Relaxed crystal structures

Fe2Ga2VO8 (Cm), relaxed in r2SCAN+U:
{"group": "Cm", "cell": {"a": 12.373, "b": 3.041, "c": 9.518, "beta": 125.19}, "sites": [["Ga", "2a", 0.24, 0, 0.6358], ["Fe", "2a", 0.7582, 0, 0.3621], ["Fe", "2a", 0.4601, 0, 0.2792], ["Ga", "2a", 0.5391, 0, 0.715], ["V", "2a", -0.0018, 0, -0.0054], ["O", "2a", 0.1086, 0, 0.6883], ["O", "2a", 0.8891, 0, 0.3065], ["O", "2a", 0.1599, 0, 0.2124], ["O", "2a", 0.8349, 0, 0.7837], ["O", "2a", 0.3557, 0, 0.5455], ["O", "2a", 0.6459, 0, 0.4604], ["O", "2a", 0.4428, 0, 0.0721], ["O", "2a", 0.5557, 0, 0.9189]]}

Fe3GaVO8 (Cm), relaxed in r2SCAN+U:
{"group": "Cm", "cell": {"a": 12.469, "b": 3.056, "c": 9.544, "beta": 125.29}, "sites": [["Fe", "2a", 0.24, 0, 0.6358], ["Fe", "2a", 0.7629, 0, 0.3626], ["Fe", "2a", 0.462, 0, 0.2782], ["Ga", "2a", 0.5388, 0, 0.716], ["V", "2a", 1.0019, 0, 0.9981], ["O", "2a", 0.1073, 0, 0.6898], ["O", "2a", 0.8889, 0, 0.3064], ["O", "2a", 0.1616, 0, 0.2114], ["O", "2a", 0.8382, 0, 0.7867], ["O", "2a", 0.3573, 0, 0.543], ["O", "2a", 0.6444, 0, 0.4561], ["O", "2a", 0.4465, 0, 0.0739], ["O", "2a", 0.5562, 0, 0.9194]]}

Fe2Ga2VO8 (C2/m), relaxed in r2SCAN+U:
{"group": "C2/m", "cell": {"a": 15.585, "b": 3.042, "c": 12.395, "beta": 95.15}, "sites": [["Fe", "4i", 0.8907, 0, 0.9269], ["Fe", "4i", 0.4297, 0, 0.1717], ["Ga", "4i", 0.3911, 0, 0.4324], ["Ga", "4i", 0.9339, 0, 0.6694], ["V", "4i", 0.2515, 0, 0.744], ["O", "4i", 0.4044, 0, 0.0157], ["O", "4i", 0.0209, 0, 0.1694], ["O", "4i", 0.8547, 0, 0.1986], ["O", "4i", 0.7889, 0, 0.8387], ["O", "4i", 0.9045, 0, 0.514], ["O", "4i", 0.521, 0, 0.6622], ["O", "4i", 0.3594, 0, 0.6915], ["O", "4i", 0.2878, 0, 0.3499]]}

Fe2GaVO6 (P1), relaxed in r2SCAN+U:
{"group": "P1", "cell": {"a": 3.081, "b": 5.925, "c": 6.4, "alpha": 103.24, "beta": 103.84, "gamma": 91.06}, "sites": [["Fe", "1a", 0, 0, 0], ["Fe", "1a", 0.4262, 0.4799, 0.8646], ["Ga", "1a", 0.2552, 0.8936, 0.5012], ["V", "1a", 0.6957, 0.369, 0.3647], ["O", "1a", 0.1752, 0.5831, 0.3604], ["O", "1a", 0.1831, 0.1217, 0.3399], ["O", "1a", 0.509, 0.796, 0.0068], ["O", "1a", 0.5171, 0.2507, 0.0338], ["O", "1a", 0.8373, 0.4305, 0.6902], ["O", "1a", 0.8415, 0.9441, 0.6711]]}

Fe2Ga2VO8 (P21/m), relaxed in r2SCAN+U:
{"group": "P2_1/m", "cell": {"a": 12.385, "b": 3.041, "c": 9.511, "beta": 125.23}, "sites": [["Fe", "2e", 0.7906, 0.25, 0.2243], ["Fe", "2e", 0.0067, 0.25, 0.8594], ["Ga", "2e", 0.4882, 0.25, 0.1328], ["Ga", "2e", 0.7109, 0.25, 0.788], ["V", "2e", 0.2588, 0.25, 0.5005], ["O", "2e", 0.3556, 0.25, 0.1809], ["O", "2e", 0.1353, 0.25, 0.7979], ["O", "2e", 0.4185, 0.25, 0.7163], ["O", "2e", 0.0937, 0.25, 0.2876], ["O", "2e", 0.6035, 0.25, 0.0433], ["O", "2e", 0.8936, 0.25, 0.959], ["O", "2e", 0.6872, 0.25, 0.5796], ["O", "2e", 0.7997, 0.25, 0.4259]]}

Ga2Cr2VO8 (C2/m), relaxed in r2SCAN+U:
{"group": "C2/m", "cell": {"a": 12.209, "b": 3.039, "c": 9.484, "beta": 125.54}, "sites": [["Cr", "4i", 0.2389, 0, 0.63], ["Ga", "4i", 0.4557, 0, 0.2766], ["V", "2a", 0, 0, 0], ["O", "4i", 0.111, 0, 0.6934], ["O", "4i", 0.1639, 0, 0.2186], ["O", "4i", 0.3571, 0, 0.5442], ["O", "4i", 0.4412, 0, 0.0746]]}

Fe2GaVO6 (P21/m), relaxed in r2SCAN+U:
{"group": "P2_1/m", "cell": {"a": 12.471, "b": 3.076, "c": 5.9, "beta": 103.87}, "sites": [["Fe", "2e", 0.1598, 0.25, 0.7048], ["Fe", "2e", 0.9074, 0.25, 0.8184], ["V", "2e", 0.591, 0.25, 0.1846], ["Ga", "2e", 0.3417, 0.25, 0.2931], ["O", "2e", 0.4142, 0.25, 0.6026], ["O", "2e", 0.0893, 0.25, 0.3909], ["O", "2e", 0.4227, 0.25, 0.0635], ["O", "2e", 0.077, 0.25, 0.9337], ["O", "2e", 0.7433, 0.25, 0.759], ["O", "2e", 0.75, 0.25, 0.245]]}
